Relaxed crystal structures

BaSr2Br6 (P-31m), relaxed in r2SCAN+rVV10:
{"group": "P-31m", "cell": {"a": 7.792, "c": 6.719}, "sites": [["Ba", "1a", 0, 0, 0], ["Sr", "2d", "1/3", "2/3", 0.5], ["Br", "6k", 0.3511, 0, 0.2516]]}

SrTa2O6 (Pbcn), relaxed in r2SCAN+rVV10:
{"group": "Pbcn", "cell": {"a": 15.43, "b": 5.86, "c": 5.276}, "sites": [["Sr", "4c", 0, 0.2283, 0.75], ["Ta", "8d", 0.1687, 0.3208, 0.308], ["O", "8d", 0.0937, 0.1017, 0.3942], ["O", "8d", 0.1048, 0.439, 0.0195], ["O", "8d", 0.2572, 0.1444, 0.13]]}

SrTa2O6 (C2/c), relaxed in r2SCAN+rVV10:
{"group": "C2/c", "cell": {"a": 16.301, "b": 5.145, "c": 5.217, "beta": 96.32}, "sites": [["Sr", "4e", 0, 0.2629, 0.25], ["Ta", "8f", 0.1756, 0.2857, 0.7254], ["O", "8f", 0.0819, 0.1082, 0.6424], ["O", "8f", 0.122, 0.4243, 0.0283], ["O", "8f", 0.2329, 0.0122, 0.5022]]}

SrHf2O4F2 (C2/c), relaxed in r2SCAN+rVV10:
{"group": "C2/c", "cell": {"a": 16.13, "b": 5.28, "c": 5.337, "beta": 96.21}, "sites": [["Sr", "4e", 0, 0.2757, 0.25], ["Hf", "8f", 0.1813, 0.3075, 0.7324], ["F", "8f", 0.077, 0.087, 0.6407], ["O", "8f", 0.1113, 0.4541, -0.0036], ["O", "8f", 0.2313, 0.0064, 0.496]]}

SrHf2O4F2 (C2/c), relaxed in r2SCAN:
{"group": "C2/c", "cell": {"a": 16.192, "b": 5.3, "c": 5.351, "beta": 96.13}, "sites": [["Sr", "4e", 0, 0.2748, 0.25], ["Hf", "8f", 0.1813, 0.3082, 0.7324], ["F", "8f", 0.0774, 0.0874, 0.6417], ["O", "8f", 0.1114, 0.4556, 0.9955], ["O", "8f", 0.2316, 0.0063, 0.4965]]}

SrHf3O6F2 (P2/c), relaxed in r2SCAN+rVV10:
{"group": "P2/c", "cell": {"a": 10.611, "b": 5.713, "c": 5.679, "beta": 81.54}, "sites": [["Sr", "2e", 0, 0.2415, 0.25], ["Hf", "4g", 0.2576, 0.3619, 0.6053], ["Hf", "2f", 0.5, 0.1395, 0.25], ["F", "4g", 0.1289, 0.0949, 0.5546], ["O", "4g", 0.1466, 0.4344, 0.9224], ["O", "4g", 0.3956, 1.1064, 0.5947], ["O", "4g", 0.3627, 0.3916, 0.2484]]}

CaHf3O6F2 (P2/c), relaxed in r2SCAN+rVV10:
{"group": "P2/c", "cell": {"a": 10.379, "b": 5.223, "c": 5.26, "beta": 92.36}, "sites": [["Ca", "2e", 0, 0.277, 0.25], ["Hf", "4g", 0.2646, 0.3052, 0.6934], ["Hf", "2f", 0.5, 0.2014, 0.25], ["F", "4g", 0.1151, 0.062, 0.6056], ["O", "4g", 0.1515, 0.4538, 0.9748], ["O", "4g", 0.3714, 0.9817, 0.5018], ["O", "4g", 0.3851, 0.4667, 0.4168]]}

SrHf2O4F2 (Pbcn), relaxed in r2SCAN+rVV10:
{"group": "Pbcn", "cell": {"a": 16.044, "b": 5.282, "c": 5.337}, "sites": [["Sr", "4c", 0, 0.2755, 0.75], ["Hf", "8d", 0.1811, 0.3074, 0.3232], ["F", "8d", 0.0773, 0.086, 0.3838], ["O", "8d", 0.1109, 0.4561, 0.0411], ["O", "8d", 0.2314, 0.0002, 0.0793]]}

SrHf2O4F2 (Immm), relaxed in r2SCAN+rVV10:
{"group": "Immm", "cell": {"a": 3.582, "b": 5.289, "c": 11.638}, "sites": [["Sr", "2a", 0, 0, 0], ["Hf", "4i", 0, 0, 0.3092], ["O", "8l", 0, 0.2617, 0.1762], ["F", "4h", 0, 0.2124, 0.5]]}

SrHf2O4F2 (P21/c), relaxed in r2SCAN+rVV10:
{"group": "P2_1/c", "cell": {"a": 16.029, "b": 5.295, "c": 5.348, "beta": 89.81}, "sites": [["Sr", "4e", 0.0956, 0.0173, 0.2529], ["Hf", "4e", 0.2772, 0.057, 0.6781], ["Hf", "4e", 0.414, 0.9506, 0.1666], ["F", "4e", 0.0022, 0.7525, -0.0043], ["F", "4e", 0.1706, 0.8453, 0.6309], ["O", "4e", 0.208, 0.2028, 0.9698], ["O", "4e", 0.3272, 0.7573, 0.4355], ["O", "4e", 0.3639, 0.2399, 0.4121], ["O", "4e", 0.478, 0.8377, 0.8321]]}

SrHf2O4F2 (Pbcn), relaxed in r2SCAN+rVV10:
{"group": "Pbcn", "cell": {"a": 15.611, "b": 5.806, "c": 5.461}, "sites": [["Sr", "4c", 0, 0.247, 0.75], ["Hf", "8d", 0.1744, 0.35, 0.3126], ["F", "8d", 0.0889, 0.0898, 0.4073], ["O", "8d", 0.0981, 0.4445, 0.0351], ["O", "8d", 0.2542, 0.1122, 0.1485]]}
